Relaxed structures from a DFT study of these cases:
- a single Ir adatom on bare RuO2(110)
- a 2-atom Ir cluster on bare RuO2(110)
- a 3-atom Ir cluster on bare RuO2(110)
- a 4-atom Ir cluster on bare RuO2(110)
- a 5-atom Ir cluster on bare RuO2(110)
- a 6-atom Ir cluster on bare RuO2(110)

They can include metastable forms and reference structures, such as a clean host or a free molecule. Learned potentials proposed many of the starting structures, and made any amorphous part.

A slab (Ir4O72Ru36, net moment 8 μB), relaxed in r2SCAN+rVV10 with the first 36 atoms held:
112
Lattice="11.253 0 0 -4.1649 10.4539 0 0 0 27.3" pbc="T T F"
O 0 0 2
O 8.684 1.742 2
O 6.114 3.484 2
O 3.544 5.227 2
O 0.975 6.969 2
O -1.595 8.711 2
O 2.367 0.725 3.229
Ru 4.342 0.871 3.229
Ru 9.968 0.871 3.229
O 6.316 1.017 3.229
O -0.202 2.467 3.229
Ru 1.772 2.613 3.229
Ru 7.399 2.613 3.229
O 3.747 2.759 3.229
O 8.481 4.21 3.229
Ru -0.797 4.356 3.229
Ru 4.829 4.356 3.229
O 1.177 4.502 3.229
O 5.912 5.952 3.229
Ru 2.259 6.098 3.229
Ru 7.886 6.098 3.229
O -1.393 6.244 3.229
O 3.342 7.694 3.229
Ru -0.31 7.84 3.229
Ru 5.316 7.84 3.229
O 7.291 7.986 3.229
O 0.772 9.437 3.229
Ru -2.88 9.582 3.229
Ru 2.747 9.582 3.229
O 4.721 9.728 3.229
O 0 0 4.457
O 8.684 1.742 4.457
O 6.114 3.484 4.457
O 3.544 5.227 4.457
O 0.975 6.969 4.457
O -1.595 8.711 4.457
O 4.346 0.861 5.102
O 1.778 2.599 5.096
O -0.804 4.348 5.099
O 7.873 6.089 5.102
O 5.303 7.838 5.101
O 2.74 9.576 5.103
Ru 3.063 1.736 6.323
Ru 0.483 3.482 6.317
Ru 9.162 5.218 6.33
Ru 6.597 6.96 6.329
Ru 4.026 8.71 6.328
Ru 1.46 10.445 6.336
O 1.974 0.143 6.38
O 6.704 1.587 6.377
Ru 8.678 1.733 6.416
O -0.597 1.882 6.394
O 4.133 3.337 6.383
Ru 6.108 3.476 6.422
O 8.084 3.621 6.385
O 1.564 5.076 6.363
Ru 3.534 5.224 6.426
O 5.511 5.366 6.404
O -1.007 6.815 6.367
Ru 0.969 6.959 6.421
O 2.946 7.112 6.392
O 7.68 8.556 6.359
Ru -1.599 8.702 6.408
O 0.376 8.85 6.393
O 5.113 10.299 6.369
Ru 7.087 10.445 6.414
O 1.786 2.614 7.545
O -0.764 4.367 7.55
O 4.351 0.866 7.587
O 7.881 6.137 7.557
O 5.313 7.851 7.57
O 2.746 9.586 7.588
O 8.652 1.664 8.338
O 6.061 3.437 8.348
O 0.96 6.937 8.341
O -1.608 8.707 8.332
O 7.08 10.374 8.338
O 3.481 5.214 8.383
O 8.466 4.167 9.203
Ru 4.347 0.854 9.445
Ru 1.792 2.566 9.394
Ru 5.259 7.826 9.427
Ru 2.743 9.568 9.441
O -0.165 2.403 9.475
Ru 7.399 2.604 9.547
Ru -0.818 4.26 9.47
O 5.846 5.968 9.523
Ru 7.828 6.06 9.486
O 2.392 0.703 9.617
Ru 10.002 0.816 9.604
O 1.15 4.404 9.615
Ru 4.786 4.375 9.646
O -1.431 6.222 9.579
Ru -0.317 7.883 9.587
O 0.787 9.435 9.624
O 6.313 1.004 9.729
O 3.753 2.724 9.673
Ru 2.172 6.041 9.691
O 3.285 7.692 9.69
O 7.227 7.926 9.7
Ru -2.893 9.537 9.705
O 4.694 9.711 9.683
O 3.487 5.219 10.773
O -1.615 8.709 10.809
O -4.115 10.435 10.803
O 8.854 1.923 10.87
O 6.297 3.749 10.884
O 0.688 6.705 10.937
Ir -1.007 5.829 11.561
Ir 7.643 4.914 11.715
Ir 9.554 3.449 11.818
Ir -2.03 5.253 13.584

A slab (Ir4O72Ru36, net moment 4.6 μB), relaxed in RPBE with the first 36 atoms held:
112
Lattice="11.253 0 0 -4.1649 10.4539 0 0 0 27.3" pbc="T T F"
O 0 0 2
O 8.684 1.742 2
O 6.114 3.484 2
O 3.544 5.227 2
O 0.975 6.969 2
O -1.595 8.711 2
O 2.367 0.725 3.229
Ru 4.342 0.871 3.229
Ru 9.968 0.871 3.229
O 6.316 1.017 3.229
O -0.202 2.467 3.229
Ru 1.772 2.613 3.229
Ru 7.399 2.613 3.229
O 3.747 2.759 3.229
O 8.481 4.21 3.229
Ru -0.797 4.356 3.229
Ru 4.829 4.356 3.229
O 1.177 4.502 3.229
O 5.912 5.952 3.229
Ru 2.259 6.098 3.229
Ru 7.886 6.098 3.229
O -1.393 6.244 3.229
O 3.342 7.694 3.229
Ru -0.31 7.84 3.229
Ru 5.316 7.84 3.229
O 7.291 7.986 3.229
O 0.772 9.437 3.229
Ru -2.88 9.582 3.229
Ru 2.747 9.582 3.229
O 4.721 9.728 3.229
O 0 0 4.457
O 8.684 1.742 4.457
O 6.114 3.484 4.457
O 3.544 5.227 4.457
O 0.975 6.969 4.457
O -1.595 8.711 4.457
O 4.345 0.862 5.146
O 1.775 2.595 5.143
O -0.808 4.345 5.148
O 5.306 7.838 5.147
O 2.741 9.578 5.147
O 7.869 6.084 5.151
O 6.705 1.596 6.437
Ru 3.064 1.734 6.385
O 4.137 3.343 6.445
Ru 0.479 3.48 6.387
O 1.565 5.076 6.412
Ru 9.162 5.219 6.401
O -1.003 6.816 6.413
Ru 6.601 6.962 6.397
O 7.69 8.562 6.426
Ru 4.027 8.709 6.389
O 5.115 10.305 6.423
Ru 1.46 10.447 6.402
O 1.971 0.13 6.452
Ru 8.678 1.733 6.466
O -0.604 1.877 6.457
Ru 6.107 3.479 6.486
O 8.08 3.619 6.461
Ru 3.531 5.224 6.487
O 5.507 5.362 6.474
Ru 0.969 6.956 6.453
O 2.941 7.106 6.45
Ru -1.592 8.699 6.468
O 0.377 8.842 6.45
Ru 7.087 10.444 6.471
O 1.782 2.615 7.625
O 4.355 0.864 7.675
O -0.766 4.369 7.665
O 7.888 6.132 7.655
O 5.311 7.848 7.655
O 2.747 9.59 7.675
O 8.647 1.658 8.427
O 0.933 6.917 8.411
O -1.6 8.681 8.434
O 7.068 10.359 8.437
O 6.055 3.443 8.462
O 3.46 5.201 8.476
O 8.452 4.157 9.401
Ru 1.776 2.552 9.512
Ru 4.34 0.833 9.582
O -0.182 2.4 9.597
Ru -0.838 4.242 9.642
O 5.837 5.961 9.636
Ru 7.814 6.038 9.629
Ru 5.24 7.815 9.557
Ru 2.727 9.559 9.568
O 2.377 0.698 9.69
Ru 9.972 0.816 9.747
Ru 7.4 2.583 9.693
Ru -0.275 7.827 9.741
O 0.792 9.425 9.716
O 6.301 0.998 9.826
O 3.741 2.7 9.796
O 1.135 4.383 9.758
Ru 4.76 4.367 9.773
Ru 2.124 6.057 9.822
O -1.44 6.193 9.782
O 3.268 7.689 9.779
O 7.212 7.904 9.805
Ru -2.905 9.517 9.773
O 4.675 9.692 9.815
O 3.467 5.227 10.88
O -1.574 8.704 10.86
O -4.143 10.442 10.886
O 8.854 1.889 11.101
O 6.281 3.752 11.058
O 0.698 6.698 11.222
Ir -1.002 5.783 11.799
Ir 7.618 4.881 11.969
Ir 9.541 3.397 12.086
Ir -2.031 5.285 13.856

A slab (Ir5O72Ru36, net moment 2.5 μB), relaxed in PBEsol with the first 36 atoms held:
113
Lattice="11.253 0 0 -4.1649 10.4539 0 0 0 27.3" pbc="T T F"
O 0 0 2
O 8.684 1.742 2
O 6.114 3.484 2
O 3.544 5.227 2
O 0.975 6.969 2
O -1.595 8.711 2
O 2.367 0.725 3.229
Ru 4.342 0.871 3.229
Ru 9.968 0.871 3.229
O 6.316 1.017 3.229
O -0.202 2.467 3.229
Ru 1.772 2.613 3.229
Ru 7.399 2.613 3.229
O 3.747 2.759 3.229
O 8.481 4.21 3.229
Ru -0.797 4.356 3.229
Ru 4.829 4.356 3.229
O 1.177 4.502 3.229
O 5.912 5.952 3.229
Ru 2.259 6.098 3.229
Ru 7.886 6.098 3.229
O -1.393 6.244 3.229
O 3.342 7.694 3.229
Ru -0.31 7.84 3.229
Ru 5.316 7.84 3.229
O 7.291 7.986 3.229
O 0.772 9.437 3.229
Ru -2.88 9.582 3.229
Ru 2.747 9.582 3.229
O 4.721 9.728 3.229
O 0 0 4.457
O 8.684 1.742 4.457
O 6.114 3.484 4.457
O 3.544 5.227 4.457
O 0.975 6.969 4.457
O -1.595 8.711 4.457
O 4.378 0.866 5.107
O 1.785 2.623 5.095
O -0.811 4.379 5.107
O 7.876 6.118 5.112
O 5.318 7.852 5.115
O 2.763 9.586 5.117
Ru 5.638 0.004 6.336
O 1.978 0.141 6.349
Ru 3.086 1.734 6.29
O -0.599 1.89 6.345
Ru 0.479 3.497 6.287
Ru -2.087 5.242 6.323
Ru 6.595 6.983 6.33
Ru 4.04 8.718 6.334
Ru 0.009 0.009 6.387
O 6.721 1.609 6.397
Ru 8.69 1.752 6.402
O 4.154 3.354 6.373
Ru 6.126 3.491 6.404
O 8.091 3.632 6.362
O 1.577 5.098 6.37
Ru 3.546 5.237 6.381
O 5.52 5.371 6.367
O -0.989 6.84 6.394
Ru 0.979 6.983 6.402
O 2.945 7.12 6.36
O 7.695 8.583 6.385
Ru -1.589 8.719 6.4
O 0.378 8.858 6.365
O 5.126 10.325 6.396
O 1.756 2.562 7.425
O -0.846 4.359 7.549
O 7.883 6.112 7.541
O 4.347 0.822 7.558
O 5.315 7.853 7.576
O 2.753 9.582 7.561
O 0.028 0.006 8.309
O 6.197 3.53 8.34
O 3.605 5.354 8.296
O 0.996 7.068 8.34
O -1.571 8.744 8.348
O 8.715 1.792 8.35
O 3.773 2.83 9.104
O 1.223 4.53 9.1
O -0.125 2.489 9.334
Ru 1.828 2.675 9.301
Ru 7.899 6.158 9.405
Ru 2.783 9.611 9.431
O 2.415 0.806 9.516
Ru 10.032 0.916 9.546
Ru -0.743 4.373 9.493
Ru 4.838 4.407 9.513
O -1.405 6.266 9.546
Ru 5.319 7.887 9.452
Ru 4.381 0.955 9.559
O 6.39 1.019 9.57
Ru 7.455 2.644 9.601
O 8.49 4.299 9.636
O 5.938 6.008 9.626
Ru 2.272 6.109 9.557
Ru -0.309 7.885 9.615
O 7.285 8.025 9.593
Ru -2.845 9.661 9.608
O 4.747 9.778 9.62
O 3.354 7.724 9.675
O 0.813 9.53 9.691
O 3.406 4.982 10.745
O -1.577 8.783 10.675
O 5.872 3.314 10.831
O 0.852 6.762 10.849
O 8.929 2.037 10.863
O 0.218 0.181 10.98
Ir 4.512 2.225 11.623
Ir 2.337 3.38 11.629
Ir 0.488 4.994 11.653
Ir -1.044 3.184 11.869
Ir 0.74 1.665 12.049

A slab (Ir5O72Ru36, net moment 3.7 μB), relaxed in PBEsol with the first 36 atoms held:
113
Lattice="11.253 0 0 -4.1649 10.4539 0 0 0 27.3" pbc="T T F"
O 0 0 2
O 8.684 1.742 2
O 6.114 3.484 2
O 3.544 5.227 2
O 0.975 6.969 2
O -1.595 8.711 2
O 2.367 0.725 3.229
Ru 4.342 0.871 3.229
Ru 9.968 0.871 3.229
O 6.316 1.017 3.229
O -0.202 2.467 3.229
Ru 1.772 2.613 3.229
Ru 7.399 2.613 3.229
O 3.747 2.759 3.229
O 8.481 4.21 3.229
Ru -0.797 4.356 3.229
Ru 4.829 4.356 3.229
O 1.177 4.502 3.229
O 5.912 5.952 3.229
Ru 2.259 6.098 3.229
Ru 7.886 6.098 3.229
O -1.393 6.244 3.229
O 3.342 7.694 3.229
Ru -0.31 7.84 3.229
Ru 5.316 7.84 3.229
O 7.291 7.986 3.229
O 0.772 9.437 3.229
Ru -2.88 9.582 3.229
Ru 2.747 9.582 3.229
O 4.721 9.728 3.229
O 0 0 4.457
O 8.684 1.742 4.457
O 6.114 3.484 4.457
O 3.544 5.227 4.457
O 0.975 6.969 4.457
O -1.595 8.711 4.457
O 4.38 0.868 5.106
O 1.788 2.623 5.094
O -0.813 4.38 5.105
O 7.875 6.118 5.11
O 5.317 7.852 5.113
O 2.763 9.586 5.115
Ru 5.638 0.005 6.334
O 1.98 0.14 6.345
Ru 3.086 1.734 6.288
O -0.597 1.891 6.343
Ru 0.48 3.498 6.284
Ru -2.087 5.243 6.319
Ru 6.596 6.983 6.327
Ru 4.04 8.718 6.332
Ru 0.011 0.01 6.387
O 6.723 1.61 6.4
Ru 8.692 1.751 6.409
O 4.155 3.354 6.372
Ru 6.126 3.492 6.408
O 8.091 3.632 6.361
O 1.577 5.098 6.371
Ru 3.547 5.238 6.385
O 5.52 5.371 6.369
O -0.989 6.841 6.393
Ru 0.979 6.983 6.407
O 2.946 7.12 6.36
O 7.696 8.582 6.384
Ru -1.589 8.719 6.405
O 0.378 8.857 6.367
O 5.127 10.325 6.394
O 1.756 2.563 7.424
O -0.846 4.359 7.542
O 7.883 6.111 7.537
O 4.347 0.822 7.556
O 5.315 7.853 7.571
O 2.753 9.583 7.558
O 0.033 0.01 8.303
O 6.197 3.534 8.34
O 3.604 5.354 8.297
O 0.994 7.068 8.342
O -1.573 8.746 8.348
O 8.721 1.794 8.354
O 3.774 2.83 9.101
O 1.22 4.528 9.104
O -0.118 2.491 9.336
Ru 1.828 2.674 9.299
Ru 7.899 6.157 9.403
Ru 5.317 7.888 9.449
Ru 2.784 9.612 9.429
O 2.416 0.811 9.516
Ru 10.046 0.913 9.548
Ru -0.748 4.374 9.485
Ru 4.84 4.408 9.512
O -1.407 6.266 9.541
Ru 4.384 0.955 9.557
O 6.391 1.018 9.565
Ru 7.458 2.645 9.601
O 8.49 4.299 9.626
O 5.937 6.01 9.616
Ru 2.272 6.109 9.557
Ru -0.314 7.886 9.617
O 7.282 8.024 9.591
Ru -2.852 9.666 9.611
O 4.753 9.777 9.614
O 3.352 7.723 9.671
O 0.812 9.53 9.683
O 3.406 4.982 10.744
O -1.581 8.79 10.674
O 5.875 3.313 10.829
O 0.845 6.754 10.848
O 8.935 2.038 10.862
O 0.222 0.181 10.997
Ir 4.514 2.229 11.619
Ir 2.342 3.377 11.623
Ir 0.483 4.981 11.646
Ir -1.029 3.162 11.868
Ir 0.768 1.654 12.066

A slab (Ir5O72Ru36, net moment 3.5 μB), relaxed in PBEsol with the first 36 atoms held:
113
Lattice="11.253 0 0 -4.1649 10.4539 0 0 0 27.3" pbc="T T F"
O 0 0 2
O 8.684 1.742 2
O 6.114 3.484 2
O 3.544 5.227 2
O 0.975 6.969 2
O -1.595 8.711 2
O 2.367 0.725 3.229
Ru 4.342 0.871 3.229
Ru 9.968 0.871 3.229
O 6.316 1.017 3.229
O -0.202 2.467 3.229
Ru 1.772 2.613 3.229
Ru 7.399 2.613 3.229
O 3.747 2.759 3.229
O 8.481 4.21 3.229
Ru -0.797 4.356 3.229
Ru 4.829 4.356 3.229
O 1.177 4.502 3.229
O 5.912 5.952 3.229
Ru 2.259 6.098 3.229
Ru 7.886 6.098 3.229
O -1.393 6.244 3.229
O 3.342 7.694 3.229
Ru -0.31 7.84 3.229
Ru 5.316 7.84 3.229
O 7.291 7.986 3.229
O 0.772 9.437 3.229
Ru -2.88 9.582 3.229
Ru 2.747 9.582 3.229
O 4.721 9.728 3.229
O 0 0 4.457
O 8.684 1.742 4.457
O 6.114 3.484 4.457
O 3.544 5.227 4.457
O 0.975 6.969 4.457
O -1.595 8.711 4.457
O 4.336 0.875 5.11
O 1.778 2.61 5.11
O -0.786 4.348 5.108
O 7.887 6.097 5.114
O 5.315 7.841 5.114
O 2.736 9.59 5.108
Ru 5.617 0.006 6.317
Ru 3.057 1.742 6.328
Ru 0.497 3.478 6.317
Ru -2.078 5.224 6.316
Ru 6.601 6.969 6.322
Ru 4.028 8.714 6.316
O 1.969 0.138 6.374
O 6.714 1.607 6.375
Ru 8.684 1.742 6.397
O -0.6 1.877 6.375
O 4.145 3.346 6.374
Ru 6.113 3.487 6.393
O 8.082 3.624 6.371
O 1.578 5.089 6.375
Ru 3.547 5.227 6.393
O 5.517 5.37 6.366
O -0.996 6.831 6.371
Ru 0.975 6.969 6.397
O 2.946 7.107 6.371
O 7.686 8.569 6.366
Ru -1.598 8.711 6.393
O 0.371 8.849 6.375
O 5.121 10.314 6.371
Ru -4.163 10.451 6.393
O -0.786 4.348 7.52
O 7.914 6.079 7.54
O 5.288 7.859 7.54
O 2.735 9.59 7.52
O 4.33 0.879 7.556
O 1.784 2.605 7.556
O -0.002 0.016 8.317
O 8.684 1.742 8.329
O 6.116 3.468 8.317
O 3.528 5.223 8.316
O 0.975 6.969 8.329
O -1.579 8.715 8.316
O 5.917 5.96 9.295
O 7.285 7.978 9.295
Ru 4.308 0.894 9.431
Ru 1.807 2.59 9.431
Ru -0.762 4.331 9.386
Ru 2.711 9.607 9.386
O 8.545 4.218 9.532
Ru 4.847 4.382 9.519
Ru 7.881 6.101 9.488
O -1.377 6.181 9.533
O 3.326 7.757 9.533
Ru 5.321 7.837 9.488
Ru -2.897 9.556 9.519
O 4.657 9.72 9.532
O 2.349 0.697 9.633
Ru 9.949 0.855 9.579
O 6.269 1.019 9.573
O -0.155 2.466 9.573
Ru 7.418 2.629 9.579
O 3.766 2.787 9.633
O 1.196 4.458 9.573
Ru 2.267 6.122 9.579
Ru -0.318 7.817 9.579
O 0.753 9.48 9.573
O 8.684 1.742 10.652
O 0.975 6.969 10.652
O 6.339 3.727 10.885
O 3.688 5.526 10.885
O -1.738 8.412 10.885
O 6.864 10.211 10.884
Ir 6.899 5.293 11.86
Ir 4.933 6.63 11.859
Ir 8.269 7.309 11.86
Ir 6.303 8.645 11.86
Ir 6.601 6.969 13.708

A slab (Ir5O72Ru36, net moment 4.2 μB), relaxed in r2SCAN+rVV10 with the first 36 atoms held:
113
Lattice="11.253 0 0 -4.1649 10.4539 0 0 0 27.3" pbc="T T F"
O 0 0 2
O 8.684 1.742 2
O 6.114 3.484 2
O 3.544 5.227 2
O 0.975 6.969 2
O -1.595 8.711 2
O 2.367 0.725 3.229
Ru 4.342 0.871 3.229
Ru 9.968 0.871 3.229
O 6.316 1.017 3.229
O -0.202 2.467 3.229
Ru 1.772 2.613 3.229
Ru 7.399 2.613 3.229
O 3.747 2.759 3.229
O 8.481 4.21 3.229
Ru -0.797 4.356 3.229
Ru 4.829 4.356 3.229
O 1.177 4.502 3.229
O 5.912 5.952 3.229
Ru 2.259 6.098 3.229
Ru 7.886 6.098 3.229
O -1.393 6.244 3.229
O 3.342 7.694 3.229
Ru -0.31 7.84 3.229
Ru 5.316 7.84 3.229
O 7.291 7.986 3.229
O 0.772 9.437 3.229
Ru -2.88 9.582 3.229
Ru 2.747 9.582 3.229
O 4.721 9.728 3.229
O 0 0 4.457
O 8.684 1.742 4.457
O 6.114 3.484 4.457
O 3.544 5.227 4.457
O 0.975 6.969 4.457
O -1.595 8.711 4.457
O 4.372 0.865 5.099
O 1.781 2.623 5.092
O -0.81 4.376 5.103
O 7.886 6.12 5.104
O 5.324 7.857 5.105
O 2.762 9.59 5.105
Ru 5.63 0.012 6.348
Ru 3.085 1.736 6.309
Ru 0.478 3.498 6.312
Ru -2.079 5.238 6.346
Ru 6.603 6.985 6.335
Ru 4.04 8.721 6.337
Ru 0.009 0.012 6.417
O 1.986 0.146 6.36
O 6.711 1.606 6.405
Ru 8.688 1.755 6.416
O -0.597 1.899 6.358
O 4.15 3.345 6.372
Ru 6.125 3.497 6.418
O 8.096 3.643 6.369
O 1.572 5.09 6.376
Ru 3.55 5.24 6.393
O 5.528 5.386 6.368
O -0.99 6.83 6.404
Ru 0.984 6.981 6.419
O 2.956 7.129 6.357
O 7.694 8.575 6.399
Ru -1.584 8.72 6.421
O 0.387 8.866 6.367
O 5.119 10.319 6.407
O 1.756 2.56 7.458
O 4.339 0.81 7.586
O -0.842 4.369 7.598
O 7.886 6.113 7.58
O 5.319 7.853 7.606
O 2.749 9.577 7.593
O 0.025 0 8.339
O 6.187 3.551 8.347
O 3.611 5.351 8.304
O 8.696 1.779 8.362
O 1.017 7.074 8.35
O -1.555 8.74 8.376
O 3.772 2.831 9.15
O 1.222 4.536 9.151
O -0.148 2.485 9.323
Ru 1.817 2.664 9.334
Ru 7.904 6.158 9.432
Ru 2.775 9.606 9.448
O 2.418 0.796 9.544
Ru 5.334 7.881 9.463
Ru 10.012 0.919 9.574
Ru 4.379 0.957 9.602
O 6.392 1.024 9.603
Ru 7.431 2.644 9.621
Ru -0.735 4.374 9.565
Ru 4.828 4.401 9.551
Ru 2.281 6.105 9.57
O -1.399 6.269 9.596
Ru -2.818 9.65 9.645
O 8.469 4.296 9.68
O 5.933 6.004 9.736
O 3.368 7.721 9.748
Ru -0.288 7.872 9.668
O 7.303 8.037 9.673
O 4.745 9.769 9.707
O 0.827 9.497 9.775
O 3.391 4.957 10.813
O -1.559 8.767 10.765
O 8.884 1.996 10.89
O 5.845 3.311 10.894
O 0.864 6.758 10.903
O 0.208 0.196 10.982
Ir 4.535 2.161 11.7
Ir 2.357 3.394 11.704
Ir 0.486 5.023 11.777
Ir -1.139 3.271 11.855
Ir 0.66 1.751 12.007

A slab (Ir5O72Ru36, net moment 3.8 μB), relaxed in RPBE with the first 36 atoms held:
113
Lattice="11.253 0 0 -4.1649 10.4539 0 0 0 27.3" pbc="T T F"
O 0 0 2
O 8.684 1.742 2
O 6.114 3.484 2
O 3.544 5.227 2
O 0.975 6.969 2
O -1.595 8.711 2
O 2.367 0.725 3.229
Ru 4.342 0.871 3.229
Ru 9.968 0.871 3.229
O 6.316 1.017 3.229
O -0.202 2.467 3.229
Ru 1.772 2.613 3.229
Ru 7.399 2.613 3.229
O 3.747 2.759 3.229
O 8.481 4.21 3.229
Ru -0.797 4.356 3.229
Ru 4.829 4.356 3.229
O 1.177 4.502 3.229
O 5.912 5.952 3.229
Ru 2.259 6.098 3.229
Ru 7.886 6.098 3.229
O -1.393 6.244 3.229
O 3.342 7.694 3.229
Ru -0.31 7.84 3.229
Ru 5.316 7.84 3.229
O 7.291 7.986 3.229
O 0.772 9.437 3.229
Ru -2.88 9.582 3.229
Ru 2.747 9.582 3.229
O 4.721 9.728 3.229
O 0 0 4.457
O 8.684 1.742 4.457
O 6.114 3.484 4.457
O 3.544 5.227 4.457
O 0.975 6.969 4.457
O -1.595 8.711 4.457
O 4.382 0.872 5.145
O 1.79 2.624 5.132
O -0.808 4.386 5.141
O 7.875 6.116 5.15
O 5.317 7.851 5.153
O 2.763 9.589 5.157
Ru 0.012 0.009 6.444
Ru 5.634 0.007 6.422
O 1.984 0.144 6.402
Ru 3.089 1.734 6.371
O -0.594 1.893 6.402
O 4.155 3.35 6.448
Ru 0.482 3.5 6.362
O 8.094 3.633 6.429
O 1.575 5.097 6.446
Ru -2.084 5.242 6.399
O 5.524 5.373 6.435
Ru 6.594 6.981 6.408
O 2.947 7.125 6.424
Ru 4.039 8.719 6.411
O 0.379 8.862 6.437
O 6.724 1.605 6.48
Ru 8.695 1.75 6.481
Ru 6.128 3.49 6.483
Ru 3.549 5.239 6.457
O -0.993 6.84 6.472
Ru 0.978 6.985 6.479
O 7.692 8.578 6.454
Ru -1.591 8.722 6.478
O 5.124 10.322 6.461
O 1.752 2.564 7.543
O -0.852 4.34 7.649
O 4.346 0.815 7.678
O 7.876 6.107 7.668
O 5.31 7.848 7.705
O 2.753 9.582 7.692
O 0.034 0.025 8.404
O 3.615 5.365 8.407
O 8.74 1.793 8.487
O 6.209 3.545 8.463
O 1.002 7.083 8.459
O -1.578 8.772 8.474
O 3.794 2.833 9.275
O 1.223 4.542 9.272
Ru 1.843 2.688 9.457
O -0.1 2.502 9.57
Ru -0.749 4.383 9.627
Ru 7.896 6.167 9.565
Ru 5.312 7.894 9.611
Ru 2.794 9.615 9.594
O 2.409 0.824 9.711
Ru 10.083 0.908 9.737
Ru 4.835 4.411 9.691
Ru 2.267 6.114 9.725
O -1.408 6.283 9.678
Ru 4.387 0.966 9.764
O 6.399 1.026 9.754
Ru 7.473 2.65 9.76
O 8.498 4.296 9.806
O 5.935 6.008 9.843
Ru -0.318 7.899 9.778
O 7.272 8.037 9.774
Ru -2.881 9.694 9.794
O 4.765 9.782 9.815
O 3.345 7.72 9.893
O 0.816 9.527 9.884
O -1.599 8.801 10.868
O 3.383 4.975 10.95
O 8.956 1.986 11.123
O 5.841 3.324 11.086
O 0.846 6.711 11.089
O 0.193 0.157 11.29
Ir 4.503 2.195 11.892
Ir 2.282 3.332 11.871
Ir 0.377 4.92 11.879
Ir -1.09 3.079 12.274
Ir 0.757 1.568 12.453

A slab (Ir5O72Ru36, net moment 7.9 μB), relaxed in r2SCAN+rVV10 with the first 36 atoms held:
113
Lattice="11.253 0 0 -4.1649 10.4539 0 0 0 27.3" pbc="T T F"
O 0 0 2
O 8.684 1.742 2
O 6.114 3.484 2
O 3.544 5.227 2
O 0.975 6.969 2
O -1.595 8.711 2
O 2.367 0.725 3.229
Ru 4.342 0.871 3.229
Ru 9.968 0.871 3.229
O 6.316 1.017 3.229
O -0.202 2.467 3.229
Ru 1.772 2.613 3.229
Ru 7.399 2.613 3.229
O 3.747 2.759 3.229
O 8.481 4.21 3.229
Ru -0.797 4.356 3.229
Ru 4.829 4.356 3.229
O 1.177 4.502 3.229
O 5.912 5.952 3.229
Ru 2.259 6.098 3.229
Ru 7.886 6.098 3.229
O -1.393 6.244 3.229
O 3.342 7.694 3.229
Ru -0.31 7.84 3.229
Ru 5.316 7.84 3.229
O 7.291 7.986 3.229
O 0.772 9.437 3.229
Ru -2.88 9.582 3.229
Ru 2.747 9.582 3.229
O 4.721 9.728 3.229
O 0 0 4.457
O 8.684 1.742 4.457
O 6.114 3.484 4.457
O 3.544 5.227 4.457
O 0.975 6.969 4.457
O -1.595 8.711 4.457
O 4.338 0.873 5.102
O 1.775 2.611 5.101
O -0.79 4.351 5.1
O 7.886 6.098 5.108
O 5.316 7.84 5.108
O 2.739 9.587 5.1
Ru 5.621 0.003 6.328
Ru 3.057 1.742 6.333
Ru 0.493 3.481 6.328
Ru -2.083 5.227 6.334
Ru 6.601 6.969 6.345
Ru 4.033 8.71 6.334
O 1.975 0.147 6.378
O 6.71 1.594 6.382
Ru 8.684 1.742 6.414
O -0.596 1.889 6.382
O 4.139 3.337 6.378
Ru 6.111 3.486 6.409
O 8.089 3.629 6.383
O 1.568 5.081 6.382
Ru 3.547 5.224 6.409
O 5.52 5.374 6.377
O -0.998 6.823 6.383
Ru 0.975 6.969 6.414
O 2.948 7.115 6.383
O 7.683 8.564 6.377
Ru -1.598 8.713 6.409
O 0.381 8.857 6.382
O 5.113 10.309 6.383
Ru -4.162 10.452 6.409
O 4.334 0.876 7.59
O 1.78 2.608 7.59
O -0.788 4.349 7.562
O 7.916 6.078 7.574
O 5.287 7.86 7.574
O 2.738 9.588 7.562
O 0.01 0.025 8.328
O 6.104 3.458 8.328
O 3.524 5.208 8.328
O -1.575 8.73 8.328
O 8.683 1.742 8.362
O 0.974 6.969 8.362
O 5.916 5.959 9.314
O 7.286 7.979 9.314
Ru 4.321 0.884 9.444
Ru 1.792 2.599 9.444
Ru -0.764 4.332 9.416
Ru 2.712 9.605 9.416
Ru 4.846 4.38 9.539
Ru 7.884 6.099 9.512
Ru 5.318 7.839 9.512
Ru -2.897 9.557 9.539
Ru 9.946 0.853 9.63
Ru 7.421 2.631 9.63
O 8.537 4.21 9.578
Ru 2.268 6.125 9.63
O -1.373 6.191 9.579
O 3.322 7.747 9.578
Ru -0.318 7.813 9.63
O 4.665 9.727 9.579
O 2.356 0.708 9.72
O 6.277 1.033 9.653
O -0.163 2.45 9.653
O 3.758 2.776 9.721
O 1.207 4.471 9.653
O 0.742 9.466 9.653
O 8.684 1.742 10.74
O 0.975 6.969 10.74
O 6.311 3.724 10.916
O 3.694 5.499 10.916
O -1.745 8.439 10.916
O 6.891 10.214 10.916
Ir 6.894 5.289 11.906
Ir 4.932 6.621 11.906
Ir 8.27 7.316 11.906
Ir 6.308 8.648 11.906
Ir 6.601 6.969 13.752
